Relaxed point defects in Zn2Si2As3P (C2)

Each is one defect in a periodic cell, named by the atoms that it adds and removes. Nearby atoms may have rearranged, and its site needn't be the most stable one. Unless it was free, the lattice is the bulk crystal's, which may come from another functional.

One P vacancy (As18P5Si12Zn12, charge -3), loosely relaxed in r2SCAN:
47
Lattice="-3.5529 8.3357 -4.942 3.5529 8.3357 4.942 5.0056 0 -9.8784" pbc="T T T"
As 2.663 6.888 -11.157
Zn 0.763 8.54 -11.222
As 2.683 12.5 -11.174
As 5 9.577 -9.83
As 4.965 15.245 -9.821
As 5.025 3.916 -9.739
Zn 3.222 5.511 -9.213
Zn 3.156 11.162 -9.202
As 1.269 9.632 -8.774
Si 5.579 13.839 -8.023
Si 5.571 8.263 -7.916
Si 5.324 2.483 -7.709
P 3.758 6.996 -7.41
P 3.757 12.603 -7.412
Si 2.189 2.484 -7.114
Si 1.944 8.263 -6.903
Si 1.935 13.839 -6.801
As 0.119 6.914 -6.242
As 0.13 12.419 -6.248
As 6.248 9.633 -6.046
Zn 4.299 5.512 -5.608
Zn 4.362 11.165 -5.622
Zn -1.719 8.39 -5.548
As 2.492 3.916 -5.084
As 2.517 9.578 -4.992
As 2.547 15.24 -4.998
Zn 0.72 5.5 -4.31
Zn 0.709 11.106 -4.254
As 4.858 6.894 -3.666
Zn 6.751 8.563 -3.58
As -1.164 9.721 -3.564
As 4.834 12.502 -3.649
Si 3.046 2.7 -3.144
Si 3.02 8.231 -3.073
Si 3.018 13.871 -3.12
P 1.255 1.46 -2.473
P 1.255 6.957 -2.472
P 1.254 12.604 -2.472
Si -0.509 8.231 -1.87
Si -0.535 2.7 -1.799
Si -0.508 13.873 -1.821
As 3.672 9.722 -1.38
Zn 1.8 11.106 -0.691
Zn 1.785 5.504 -0.631
Zn 4.228 8.391 0.603
As 2.391 6.915 1.3
As 2.376 12.415 1.305

One P vacancy (As18P5Si12Zn12, charge +1), loosely relaxed in r2SCAN:
47
Lattice="-3.5529 8.3357 -4.942 3.5529 8.3357 4.942 5.0056 0 -9.8784" pbc="T T T"
As 2.635 6.904 -11.21
Zn 0.818 8.116 -10.283
As 5.003 4.039 -9.851
Zn 3.205 5.596 -9.211
Zn 3.224 11.163 -9.236
As 1.379 4.122 -8.584
As 1.345 9.732 -8.597
Si 5.553 8.281 -8.002
Si 5.556 13.799 -8.018
Si 5.35 2.674 -7.948
P 3.758 7.041 -7.41
P 3.758 12.566 -7.411
Si 2.165 2.672 -6.873
Si 1.962 8.28 -6.818
Si 1.959 13.797 -6.803
As 6.138 4.123 -6.237
As 0.133 6.91 -6.23
As 6.172 9.731 -6.222
As 0.1 12.457 -6.231
Zn 4.312 5.595 -5.61
Zn -1.716 8.378 -5.614
Zn 4.293 11.164 -5.586
As 2.513 4.039 -4.971
As 2.489 9.611 -4.933
As 2.445 15.098 -4.899
Zn 6.696 8.117 -4.534
Zn 0.699 5.596 -4.27
Zn 0.66 11.12 -4.273
As -1.144 4.122 -3.653
As 4.879 6.904 -3.609
As -1.268 9.704 -3.633
Si 3.031 2.726 -3.084
Si 3.053 8.293 -3.052
Si 3.058 13.782 -3.026
P 1.255 1.456 -2.471
P 1.255 7.025 -2.471
P 1.256 12.522 -2.472
Si -0.521 2.726 -1.86
Si -0.544 8.292 -1.892
Si -0.546 13.782 -1.917
As 3.776 9.703 -1.31
Zn 1.811 5.597 -0.672
Zn 1.849 11.12 -0.669
As 0.022 9.609 -0.01
As 0.064 15.099 -0.044
Zn 4.226 8.378 0.671
As 2.377 6.91 1.288

One P vacancy (As18P5Si12Zn12, charge -1), loosely relaxed in r2SCAN:
47
Lattice="-3.5529 8.3357 -4.942 3.5529 8.3357 4.942 5.0056 0 -9.8784" pbc="T T T"
Zn 0.617 9.422 -11.494
As 2.387 7.116 -11.18
As 2.677 12.462 -11.151
As 4.98 3.972 -9.78
As 4.954 9.577 -9.849
Zn 3.124 5.599 -9.252
Zn 3.152 11.129 -9.154
As 1.246 9.659 -8.747
As 1.397 4.014 -8.481
Si 5.561 8.244 -7.996
Si 5.637 2.551 -7.9
Si 5.538 13.84 -7.927
P 3.761 6.997 -7.422
P 3.75 12.555 -7.372
Si 1.954 8.268 -6.908
Si 2.003 2.417 -6.704
Si 1.968 13.798 -6.719
As 0.165 6.887 -6.236
As 6.204 9.68 -6.205
As 0.13 12.434 -6.192
Zn 4.29 5.511 -5.636
Zn -1.66 8.376 -5.595
Zn 4.356 11.15 -5.558
As 2.56 9.561 -4.977
As 2.468 3.987 -4.941
As 2.668 15.16 -4.94
Zn 6.667 8.083 -4.453
Zn 0.688 5.552 -4.251
Zn 0.821 11.132 -4.254
As -1.014 9.7 -3.656
As 4.831 6.843 -3.582
Si 3.067 2.71 -3.052
Si 3.094 13.774 -3.054
Si 2.992 8.246 -3.036
P 1.276 1.446 -2.46
P 1.223 6.959 -2.431
P 1.291 12.56 -2.43
Si -0.576 8.229 -1.867
Si -0.51 13.812 -1.866
Si -0.498 2.695 -1.824
As 3.549 9.642 -1.223
Zn 1.787 5.506 -0.624
Zn 1.734 11.124 -0.606
As 0.09 15.131 0.017
Zn 4.324 8.279 0.676
As 2.408 6.889 1.304
As 2.365 12.46 1.358

One P vacancy (As18P5Si12Zn12, charge -2, atomic moments summing to 0.5 μB), loosely relaxed in r2SCAN:
47
Lattice="-3.5529 8.3357 -4.942 3.5529 8.3357 4.942 5.0056 0 -9.8784" pbc="T T T"
As 2.413 7.081 -11.163
As 2.687 12.439 -11.145
As 5.006 4.009 -9.817
As 4.949 9.565 -9.826
Zn 3.147 5.615 -9.255
Zn 3.102 11.076 -9.133
As 1.229 9.559 -8.719
As 1.366 4.072 -8.492
Si 5.679 2.618 -7.964
Si 5.567 8.235 -7.969
Si 5.552 13.821 -7.92
P 3.764 6.99 -7.391
P 3.749 12.539 -7.372
Zn 3.875 1.278 -7.282
Si 1.966 8.279 -6.855
Si 1.93 2.546 -6.705
Si 1.97 13.792 -6.71
As 0.171 6.879 -6.208
As 6.224 9.637 -6.161
As 0.134 12.422 -6.175
Zn 4.291 5.487 -5.62
Zn -1.679 8.347 -5.575
Zn 4.382 11.139 -5.557
As 2.461 3.999 -4.888
As 2.589 9.555 -4.94
As 2.681 15.173 -4.938
Zn 6.753 8.173 -4.253
Zn 0.682 5.551 -4.211
Zn 0.832 11.113 -4.245
As -1.003 9.681 -3.65
As 4.848 6.814 -3.597
Si 3.072 13.804 -3.055
Si 3.094 2.672 -3.032
Si 3.033 8.224 -3.026
P 1.282 1.436 -2.439
P 1.237 6.982 -2.418
P 1.295 12.547 -2.429
Si -0.502 2.675 -1.814
Si -0.577 8.216 -1.843
Si -0.497 13.792 -1.845
As 3.559 9.64 -1.213
Zn 1.808 5.528 -0.633
Zn 1.731 11.104 -0.599
As 0.075 15.104 0.021
Zn 4.337 8.281 0.688
As 2.42 6.881 1.323
As 2.367 12.432 1.362

One As vacancy (As17P6Si12Zn12, charge -3), loosely relaxed in r2SCAN:
47
Lattice="-3.5529 8.3357 -4.942 3.5529 8.3357 4.942 5.0056 0 -9.8784" pbc="T T T"
As 2.65 6.951 -11.143
Zn 0.766 8.433 -10.56
As 4.878 9.701 -9.874
Zn 2.998 11.829 -9.592
Zn 3.258 5.573 -9.208
As 1.36 4.117 -8.586
As 1.486 9.764 -8.619
Si 5.533 8.246 -8.036
Si 5.578 13.87 -7.978
Si 5.428 3.029 -7.753
P 3.713 1.457 -7.469
P 3.793 12.615 -7.41
P 3.862 6.894 -7.324
Si 1.919 2.633 -6.809
Si 2.033 8.206 -6.847
Si 1.981 13.851 -6.832
As 0.131 6.935 -6.224
As 6.182 9.655 -6.245
As 0.135 12.467 -6.249
Zn 4.755 4.798 -5.698
Zn 4.317 11.124 -5.637
Zn -1.758 8.42 -5.518
As 2.482 3.986 -4.962
As 2.498 9.57 -4.959
As 2.523 15.186 -4.944
Zn 0.696 5.567 -4.27
Zn 6.727 8.266 -4.271
Zn 0.682 11.131 -4.256
As 4.835 6.76 -3.784
As -1.278 9.842 -3.551
Si 3.079 2.658 -3.083
Si 3.076 8.209 -3.095
Si 3.079 13.826 -3.073
P 1.258 1.439 -2.465
P 1.23 7.043 -2.471
P 1.298 12.607 -2.508
Si -0.549 2.7 -1.896
Si -0.548 8.354 -1.874
Si -0.684 13.491 -1.684
As 3.634 9.617 -1.279
Zn 1.787 5.584 -0.655
Zn 1.776 11.116 -0.733
As -0.002 4.005 -0.034
As 0.041 15.127 -0.016
Zn 4.196 8.271 0.73
As 2.373 12.451 1.268
As 2.348 6.792 1.406

One As vacancy (As17P6Si12Zn12, charge +1), loosely relaxed in r2SCAN:
47
Lattice="-3.5529 8.3357 -4.942 3.5529 8.3357 4.942 5.0056 0 -9.8784" pbc="T T T"
As 2.62 6.889 -11.187
Zn 0.738 8.334 -10.616
As 4.973 15.098 -9.92
Zn 3.181 5.543 -9.239
Zn 3.261 10.949 -8.981
As 1.302 9.617 -8.611
Si 5.573 8.275 -8.003
Si 5.573 13.813 -8.035
Si 5.662 2.888 -7.874
P 3.784 6.986 -7.454
P 3.826 1.539 -7.386
P 3.757 12.584 -7.432
Si 1.981 2.701 -6.83
Si 1.956 8.21 -6.814
Si 1.952 13.805 -6.813
As 0.094 6.877 -6.223
As 6.196 9.687 -6.21
As 0.113 12.453 -6.232
Zn -1.762 8.364 -5.647
Zn 4.315 11.122 -5.629
Zn 4.168 5.695 -5.543
As 2.508 9.582 -4.977
As 2.545 4.023 -4.947
As 2.489 15.14 -4.945
Zn 0.706 5.563 -4.264
Zn 0.685 11.074 -4.289
Zn 6.841 8.397 -4.234
As 4.854 12.455 -3.651
As 4.95 6.936 -3.633
As -1.224 9.69 -3.639
Si 3.063 2.696 -3.06
Si 3.055 8.279 -3.092
Si 3.01 13.808 -3.065
P 1.248 1.457 -2.492
P 1.261 7.036 -2.501
P 1.193 12.536 -2.498
Si -0.526 2.709 -1.855
Si -0.555 8.257 -1.897
Si -0.652 13.726 -1.902
As 3.698 9.665 -1.296
Zn 1.784 5.591 -0.72
Zn 1.843 11.137 -0.715
As 0.019 4.07 0.016
As 0.034 9.603 -0.037
Zn 4.253 8.331 0.67
As 2.363 6.867 1.285
As 2.399 12.438 1.284

One As vacancy (As17P6Si12Zn12, charge -1), loosely relaxed in r2SCAN:
47
Lattice="-3.5529 8.3357 -4.942 3.5529 8.3357 4.942 5.0056 0 -9.8784" pbc="T T T"
As 2.639 6.951 -11.14
Zn 0.742 8.405 -10.572
As 4.971 4.041 -9.889
As 4.989 9.63 -9.87
Zn 3.326 11.551 -9.561
Zn 3.177 5.571 -9.215
As 1.46 9.81 -8.693
Si 5.557 8.231 -7.99
Si 5.607 13.875 -7.973
Si 5.284 2.947 -7.782
P 3.634 1.419 -7.462
P 3.79 12.615 -7.456
P 3.827 6.926 -7.372
Si 2.036 8.277 -6.872
Si 1.873 2.632 -6.796
Si 1.97 13.833 -6.849
As 0.131 7.001 -6.245
As 6.18 9.676 -6.229
As 0.129 12.47 -6.225
Zn 4.681 4.879 -6.074
Zn 4.303 11.138 -5.644
Zn -1.719 8.506 -5.515
As 2.557 4.016 -4.99
As 2.479 9.606 -4.957
As 2.513 15.16 -4.942
Zn 0.734 5.609 -4.299
Zn 6.698 8.256 -4.279
Zn 0.659 11.165 -4.208
As 4.863 6.693 -3.839
As 4.834 12.455 -3.62
As -1.31 9.9 -3.495
Si 3.076 8.178 -3.158
Si 3.083 2.698 -3.085
Si 3.012 13.847 -3.035
P 1.263 1.451 -2.484
P 1.237 7.036 -2.469
P 1.238 12.58 -2.397
Si -0.537 2.705 -1.881
Si -0.557 8.342 -1.877
Si -0.657 13.596 -1.513
As 3.648 9.527 -1.29
Zn 1.851 11.07 -0.697
Zn 1.787 5.593 -0.628
As 0.094 15.21 0.052
Zn 4.205 8.226 0.756
As 2.411 12.455 1.269
As 2.343 6.738 1.48

One As vacancy (As17P6Si12Zn12, charge -2, atomic moments summing to 0.5 μB), loosely relaxed in r2SCAN:
47
Lattice="-3.5529 8.3357 -4.942 3.5529 8.3357 4.942 5.0056 0 -9.8784" pbc="T T T"
As 2.645 6.95 -11.139
Zn 0.757 8.418 -10.556
As 4.9 9.685 -9.865
Zn 3.12 11.718 -9.616
Zn 3.229 5.576 -9.208
As 1.476 9.774 -8.638
Si 5.532 8.248 -8.013
Si 5.595 13.874 -7.976
Si 5.307 2.94 -7.798
P 3.644 1.407 -7.466
P 3.786 12.618 -7.446
P 3.864 6.887 -7.327
Si 1.889 2.636 -6.8
Si 2.044 8.223 -6.843
Si 1.974 13.848 -6.841
As 0.134 6.963 -6.219
As 6.174 9.667 -6.234
As 0.134 12.467 -6.237
Zn 4.815 4.726 -5.949
Zn 4.3 11.137 -5.648
Zn -1.724 8.483 -5.507
As 2.564 4 -4.986
As 2.48 9.591 -4.951
As 2.521 15.174 -4.94
Zn 0.745 5.576 -4.28
Zn 6.68 8.242 -4.278
Zn 0.667 11.165 -4.224
As 4.826 6.704 -3.821
As 4.878 12.459 -3.635
As -1.295 9.886 -3.507
Si 3.085 2.672 -3.082
Si 3.078 8.195 -3.123
Si 3.049 13.841 -3.049
P 1.261 1.444 -2.474
P 1.233 7.043 -2.463
P 1.266 12.607 -2.443
Si -0.546 2.697 -1.893
Si -0.556 8.352 -1.866
Si -0.647 13.609 -1.6
As 3.627 9.583 -1.283
Zn 1.793 11.098 -0.703
Zn 1.791 5.586 -0.638
As -0.021 4.017 -0.031
As 0.076 15.2 0.032
Zn 4.207 8.259 0.732
As 2.403 12.458 1.268
As 2.349 6.791 1.431

One As vacancy (As17P6Si12Zn12, charge -4, atomic moments summing to 0.4 μB), loosely relaxed in r2SCAN:
47
Lattice="-3.5529 8.3357 -4.942 3.5529 8.3357 4.942 5.0056 0 -9.8784" pbc="T T T"
As 2.711 6.936 -11.128
Zn 0.793 8.374 -10.55
Zn 3.236 11.333 -9.392
Zn 3.341 5.574 -9.196
As 1.461 4.129 -8.611
As 1.377 9.776 -8.608
Si 5.642 8.251 -8.119
Si 5.556 13.978 -8.045
Si 5.611 2.807 -7.919
P 3.8 1.458 -7.431
P 3.788 7.091 -7.426
P 3.824 12.617 -7.418
Si 1.983 8.295 -6.853
Si 2.021 2.694 -6.816
Si 2.011 13.842 -6.827
Si 6.32 4.333 -6.349
As 0.136 6.918 -6.303
As 6.232 9.669 -6.284
As 0.148 12.501 -6.229
Zn 4.44 5.569 -5.697
Zn -1.847 8.264 -5.562
Zn 4.388 11.143 -5.649
As 2.539 4.08 -4.954
As 2.547 9.622 -4.968
As 2.541 15.15 -4.921
Zn 0.698 5.607 -4.303
Zn 6.904 8.306 -4.29
Zn 0.777 11.2 -4.191
As 4.904 6.927 -3.669
As -1.15 9.72 -3.682
Si 3.046 2.735 -3.072
Si 3.086 8.293 -3.072
Si 3.074 13.703 -3.088
P 1.267 1.432 -2.481
P 1.276 7.052 -2.493
P 1.257 12.679 -2.481
Si -0.509 2.73 -1.908
Si -0.5 8.342 -1.883
As 3.742 9.656 -1.251
Zn 1.876 11.224 -0.79
Zn 1.863 5.709 -0.6
As -0.076 14.987 -0.139
As 0.096 4.02 -0.036
As 0.043 9.691 -0.029
Zn 4.129 8.189 0.747
As 2.363 12.511 1.288
As 2.343 6.71 1.548

One Zn vacancy (As18P6Si12Zn11, charge -2), loosely relaxed in r2SCAN:
47
Lattice="-3.5529 8.3357 -4.942 3.5529 8.3357 4.942 5.0056 0 -9.8784" pbc="T T T"
As 2.451 7.036 -11.179
As 2.627 12.453 -11.174
As 4.978 4.067 -9.887
As 4.993 9.589 -9.882
As 5.008 15.142 -9.864
Zn 3.139 5.652 -9.282
Zn 3.102 11.063 -9.18
As 1.235 9.537 -8.738
Si 5.496 2.706 -8.01
Si 5.563 8.258 -8.009
Si 5.553 13.828 -7.96
P 3.754 7.025 -7.41
P 3.738 12.553 -7.424
P 3.801 1.445 -7.29
Si 1.942 8.304 -6.856
Si 2.009 2.706 -6.84
Si 1.975 13.825 -6.753
As 0.138 6.894 -6.229
As 6.201 9.667 -6.208
As 0.128 12.451 -6.238
Zn 4.314 5.574 -5.612
Zn -1.736 8.346 -5.615
Zn 4.32 11.132 -5.613
As 2.692 15.193 -4.972
As 2.5 4.038 -4.933
As 2.508 9.589 -4.94
Zn 0.693 5.565 -4.257
Zn 0.689 11.123 -4.265
Zn 6.786 8.386 -4.167
As 4.898 6.895 -3.63
As -1.189 9.694 -3.646
As 4.874 12.474 -3.644
Si 3.102 2.673 -3.082
Si 3.058 8.259 -3.057
Si 3.023 13.835 -3.091
P 1.267 1.465 -2.475
P 1.248 7.024 -2.465
P 1.248 12.568 -2.461
Si -0.532 2.704 -1.873
Si -0.597 8.221 -1.871
Si -0.546 13.814 -1.865
As 3.707 9.684 -1.285
Zn 1.811 5.562 -0.68
Zn 1.812 11.107 -0.676
Zn 4.361 8.301 0.653
As 2.415 6.904 1.283
As 2.368 12.451 1.295

One Zn vacancy (As18P6Si12Zn11, charge -1, atomic moments summing to 0.6 μB), loosely relaxed in r2SCAN:
47
Lattice="-3.5529 8.3357 -4.942 3.5529 8.3357 4.942 5.0056 0 -9.8784" pbc="T T T"
As 2.619 12.456 -11.174
As 2.423 6.981 -11.149
As 4.985 4.071 -9.896
As 4.994 9.598 -9.881
As 4.995 15.148 -9.867
Zn 3.156 5.637 -9.252
Zn 3.101 11.058 -9.201
As 1.235 9.503 -8.759
Si 5.489 2.716 -8.014
Si 5.581 8.264 -8.013
Si 5.528 13.816 -7.976
P 3.771 7.025 -7.408
P 3.731 12.523 -7.431
P 3.807 1.43 -7.285
Si 1.955 8.306 -6.855
Si 2.013 2.702 -6.823
Si 1.986 13.823 -6.774
As 0.143 6.896 -6.224
As 6.212 9.667 -6.212
As 0.131 12.452 -6.228
Zn 4.316 5.585 -5.609
Zn -1.738 8.346 -5.616
Zn 4.323 11.124 -5.611
As 2.677 15.187 -4.965
As 2.503 4.049 -4.933
As 2.504 9.592 -4.938
Zn 0.695 5.576 -4.255
Zn 0.69 11.12 -4.264
Zn 6.772 8.396 -4.168
As -1.2 9.695 -3.651
As 4.883 6.902 -3.628
As 4.898 12.452 -3.644
Si 3.124 2.686 -3.093
Si 3.029 8.26 -3.052
Si 3.059 13.826 -3.078
P 1.288 1.468 -2.471
P 1.207 7.024 -2.451
P 1.253 12.57 -2.475
Si -0.528 2.711 -1.879
Si -0.638 8.251 -1.857
Si -0.538 13.816 -1.866
As 3.699 9.684 -1.283
Zn 1.81 5.565 -0.688
Zn 1.815 11.128 -0.681
Zn 4.352 8.344 0.658
As 2.436 6.892 1.272
As 2.374 12.46 1.292

One Si vacancy (As18P6Si11Zn12, charge -4), loosely relaxed in r2SCAN:
47
Lattice="-3.5529 8.3357 -4.942 3.5529 8.3357 4.942 5.0056 0 -9.8784" pbc="T T T"
As 2.647 6.909 -11.162
Zn 0.728 8.423 -10.672
As 4.942 9.556 -9.905
As 5.098 3.841 -9.729
Zn 3.34 5.474 -9.272
Zn 3.159 11.258 -9.335
As 1.347 4.117 -8.552
As 1.344 9.697 -8.618
Si 5.558 8.277 -8.018
Si 5.553 13.861 -8.009
P 3.807 1.607 -7.421
P 3.778 6.997 -7.419
P 3.765 12.58 -7.417
Si 1.969 2.59 -6.805
Si 1.994 8.261 -6.841
Si 1.958 13.807 -6.803
As 6.182 4.028 -6.476
As 0.132 6.929 -6.245
As 6.216 9.7 -6.242
As 0.136 12.435 -6.206
Zn 4.441 5.48 -5.648
Zn 4.341 11.132 -5.602
Zn -1.649 8.478 -5.495
As 2.5 4.02 -4.957
As 2.516 9.58 -4.937
As 2.518 15.157 -4.937
Zn 0.693 5.557 -4.277
Zn 0.599 11.016 -4.206
Zn 6.757 8.441 -4.149
As 4.889 6.88 -3.656
As -1.349 9.79 -3.503
Si 3.047 2.705 -3.07
Si 3.043 8.217 -3.058
Si 3.04 13.803 -3.063
P 1.244 1.486 -2.462
P 1.211 12.615 -2.481
P 1.283 6.95 -2.448
Si -0.523 8.265 -1.997
Si -0.516 2.822 -1.836
Si -0.622 13.832 -1.779
As 3.595 9.674 -1.277
Zn 1.705 11.116 -0.712
Zn 1.707 5.479 -0.63
As 0.035 15.233 0.022
Zn 4.233 8.358 0.691
As 2.339 12.456 1.236
As 2.383 6.896 1.307

One Si vacancy (As18P6Si11Zn12, charge -3, atomic moments summing to 0.6 μB), relaxed in r2SCAN:
47
Lattice="-3.5529 8.3357 -4.942 3.5529 8.3357 4.942 5.0056 0 -9.8784" pbc="T T T"
As 2.69 12.271 -11.413
As 2.632 6.928 -11.164
Zn 0.701 8.41 -10.641
As 4.952 9.569 -9.857
As 5 15.236 -9.855
Zn 3.343 5.472 -9.284
Zn 3.178 11.248 -9.286
As 1.344 9.696 -8.609
As 1.364 4.124 -8.537
Si 5.555 8.26 -7.988
Si 5.554 13.866 -8.016
P 3.802 1.565 -7.411
P 3.775 6.964 -7.422
P 3.771 12.59 -7.402
Si 1.976 2.574 -6.811
Si 1.993 8.262 -6.831
Si 1.958 13.822 -6.818
As 0.125 6.94 -6.229
As 6.226 9.703 -6.239
As 0.127 12.463 -6.223
Zn 4.425 5.413 -5.684
Zn 4.361 11.153 -5.597
Zn -1.735 8.463 -5.519
As 2.497 4.008 -4.965
As 2.525 9.604 -4.952
As 2.5 15.152 -4.929
Zn 0.69 5.557 -4.273
Zn 6.72 8.441 -4.151
Zn 0.677 11.115 -4.231
As 4.86 6.857 -3.697
As -1.234 9.829 -3.546
Si 3.039 2.701 -3.063
Si 3.028 8.236 -3.074
Si 3.053 13.812 -3.056
P 1.225 1.482 -2.465
P 1.253 6.987 -2.468
P 1.239 12.614 -2.465
Si -0.538 8.302 -1.927
Si -0.521 2.837 -1.842
Si -0.6 13.805 -1.788
As 3.598 9.666 -1.282
Zn 1.683 5.499 -0.658
Zn 1.719 11.107 -0.705
As 0.104 3.846 0.127
Zn 4.221 8.341 0.689
As 2.336 12.456 1.232
As 2.37 6.878 1.314

One interstitial P atom (As18P7Si12Zn12, charge +1), loosely relaxed in r2SCAN:
49
Lattice="-3.5529 8.3357 -4.942 3.5529 8.3357 4.942 5.0056 0 -9.8784" pbc="T T T"
As 2.624 6.872 -11.16
As 2.644 12.488 -11.175
Zn 0.747 8.303 -10.598
As 4.718 14.871 -9.644
Zn 3.243 11.123 -9.253
Zn 3.245 5.582 -9.21
As 1.356 9.705 -8.703
Si 5.544 2.731 -7.969
Si 5.605 8.278 -8.026
Si 5.53 13.643 -7.873
P 3.796 7.062 -7.46
P 3.76 1.484 -7.385
P 3.759 12.387 -7.346
P -1.78 7.967 -7.085
Si 1.961 2.738 -6.855
Si 2.04 8.349 -6.901
Si 2.01 13.736 -6.889
As 0.217 6.927 -6.377
As 0.138 12.46 -6.275
As 6.286 9.631 -6.223
Zn 4.343 5.63 -5.687
Zn 4.37 11.006 -5.573
As 2.499 15.102 -5.073
As 2.488 4.174 -5.047
As 2.512 9.567 -4.956
Zn -2.148 8.114 -4.87
Zn 0.73 11.13 -4.326
Zn 0.636 5.636 -4.242
Zn 6.69 8.384 -4.186
As 4.872 6.878 -3.673
As 4.934 12.45 -3.719
As -1.141 9.74 -3.55
Si 3.161 2.84 -3.213
Si 3.074 13.781 -3.191
Si 3.037 8.233 -3.098
P 1.319 1.636 -2.828
P 1.246 7.025 -2.457
P 1.278 12.573 -2.503
Si -0.473 2.701 -1.85
Si -0.511 13.818 -1.886
Si -0.537 8.25 -1.82
As 3.658 9.725 -1.392
Zn 1.825 5.556 -0.694
Zn 1.821 11.152 -0.697
As 0.042 4.034 0.015
As 0.047 9.611 0.002
Zn 4.188 8.263 0.425
As 2.381 6.89 1.273
As 2.408 12.431 1.301

One interstitial P atom (As18P7Si12Zn12, charge +3), loosely relaxed in r2SCAN:
49
Lattice="-3.5529 8.3357 -4.942 3.5529 8.3357 4.942 5.0056 0 -9.8784" pbc="T T T"
As 2.641 6.831 -11.243
Zn 0.855 8.806 -10.719
As 4.989 15.141 -9.882
As 5.014 9.587 -9.809
P 1.294 6.993 -9.284
Zn 3.229 11.138 -9.271
Zn 3.312 5.409 -9.108
As 1.324 9.767 -8.493
Si 5.47 13.717 -8.084
Si 5.592 2.758 -8.041
Si 5.596 8.227 -7.984
P 3.72 1.578 -7.579
P 3.802 6.977 -7.39
P 3.723 12.5 -7.409
Si 1.967 13.778 -6.858
Si 1.944 2.732 -6.771
Si 1.977 8.202 -6.79
As 6.152 4.136 -6.235
As 0.087 6.89 -6.204
As 6.178 9.667 -6.225
As 0.138 12.48 -6.161
Zn 4.307 5.554 -5.569
Zn -1.77 8.34 -5.596
Zn 4.294 11.061 -5.64
As 2.485 4.067 -4.913
As 2.495 9.568 -4.928
As 2.479 15.03 -4.85
Zn 6.731 8.313 -4.297
Zn 0.694 5.6 -4.234
Zn 0.696 11.08 -4.246
As -1.161 4.141 -3.628
As 4.88 6.905 -3.633
As -1.196 9.661 -3.643
As 4.797 12.399 -3.641
Si 2.987 2.771 -3.023
Si 3.045 8.263 -3.05
Si 2.953 13.684 -2.916
P 1.257 1.466 -2.427
P 1.238 7.027 -2.445
P 1.178 12.465 -2.392
Si -0.562 2.685 -1.883
Si -0.559 13.797 -1.858
Si -0.489 8.347 -1.834
As 3.692 9.679 -1.276
Zn 1.834 5.618 -0.674
Zn 1.821 11.09 -0.605
As 0.062 4.028 -0.063
Zn 4.257 8.429 0.712
As 2.441 6.889 1.292

One interstitial P atom (As18P7Si12Zn12, charge -1), relaxed in r2SCAN:
49
Lattice="-3.5529 8.3357 -4.942 3.5529 8.3357 4.942 5.0056 0 -9.8784" pbc="T T T"
As 2.673 6.795 -11.136
As 2.56 12.433 -11.013
Zn 0.752 8.13 -10.398
As 4.964 9.55 -9.872
As 4.97 15.145 -9.869
P 4.045 3.659 -9.196
Zn 3.229 11.082 -9.129
Zn 3.1 5.708 -8.977
As 1.355 9.635 -8.589
Si 5.541 8.298 -7.954
Si 5.586 13.78 -8.023
Si 5.282 2.645 -7.723
P 3.825 12.549 -7.404
P 3.725 7.115 -7.276
P 3.633 1.235 -7.15
Si 2.022 13.771 -6.884
Si 1.881 2.619 -6.749
Si 1.9 8.309 -6.748
As 0.181 12.464 -6.327
As 0.059 6.922 -6.207
As 6.274 9.759 -6.215
Zn 4.257 5.565 -5.57
Zn -1.82 8.388 -5.638
Zn 4.356 11.169 -5.574
As 2.459 4.008 -4.935
As 2.454 9.711 -4.937
As 2.465 14.994 -4.929
Zn 0.666 5.561 -4.286
Zn 0.538 11.154 -4.284
Zn 6.755 8.387 -4.222
As 4.864 6.93 -3.658
As -1.377 9.75 -3.625
As 4.752 12.461 -3.535
Si 3.044 2.629 -3.119
Si 3.022 8.318 -3.125
Si 2.902 13.759 -2.98
P 1.293 1.251 -2.703
P 1.208 7.115 -2.588
P 1.087 12.548 -2.469
Si -0.404 2.622 -2.162
Si -0.621 8.277 -1.898
Si -0.664 13.781 -1.832
As 3.566 9.636 -1.277
Zn 1.89 5.786 -0.858
Zn 1.689 11.08 -0.75
As 0.873 3.682 -0.596
Zn 4.197 8.152 0.537
As 2.353 12.43 1.135
As 2.274 6.839 1.308

One interstitial P atom (As18P7Si12Zn12, charge -3), loosely relaxed in r2SCAN:
49
Lattice="-3.5529 8.3357 -4.942 3.5529 8.3357 4.942 5.0056 0 -9.8784" pbc="T T T"
As 2.826 6.677 -11.095
As 2.552 12.428 -11.087
Zn 0.92 7.949 -10.248
As 4.986 15.142 -9.875
Zn 3.229 11.117 -9.169
Zn 2.963 5.598 -8.903
P 3.693 3.43 -8.792
As 1.361 9.653 -8.55
Si 5.621 13.783 -8.028
Si 5.539 8.35 -7.911
Si 5.335 2.485 -7.727
P 3.815 12.603 -7.427
P 3.722 7.108 -7.307
P 3.831 0.995 -6.99
Si 2.239 2.675 -7.033
Si 2.001 13.796 -6.851
Si 1.912 8.316 -6.733
As 0.042 6.961 -6.196
As 6.232 9.809 -6.11
Zn 4.269 5.569 -5.566
Zn -1.81 8.409 -5.622
Zn 4.306 11.275 -5.541
As 2.498 3.981 -5.013
As 2.354 15.159 -4.96
As 2.464 9.715 -4.931
Zn 0.718 5.53 -4.325
Zn 0.557 11.171 -4.292
Zn 6.813 8.383 -4.137
As 4.887 6.938 -3.66
As -1.299 9.702 -3.601
As 4.482 12.604 -3.512
Si 3.014 2.684 -3.117
Si 3.07 8.351 -3.107
Si 2.757 13.94 -3.033
P 1.26 1.336 -2.632
P 1.274 7.105 -2.597
P 1.067 12.598 -2.465
Si -0.394 2.716 -1.981
Si -0.549 8.236 -1.877
Si -0.687 13.803 -1.849
As 3.663 4.165 -1.359
As 3.741 9.792 -1.414
Zn 1.831 5.819 -0.797
Zn 1.809 11.119 -0.785
As 0.779 3.778 -0.368
As 0.022 9.59 -0.004
Zn 4.145 8.377 0.488
As 2.4 12.416 1.183
As 2.304 6.948 1.323
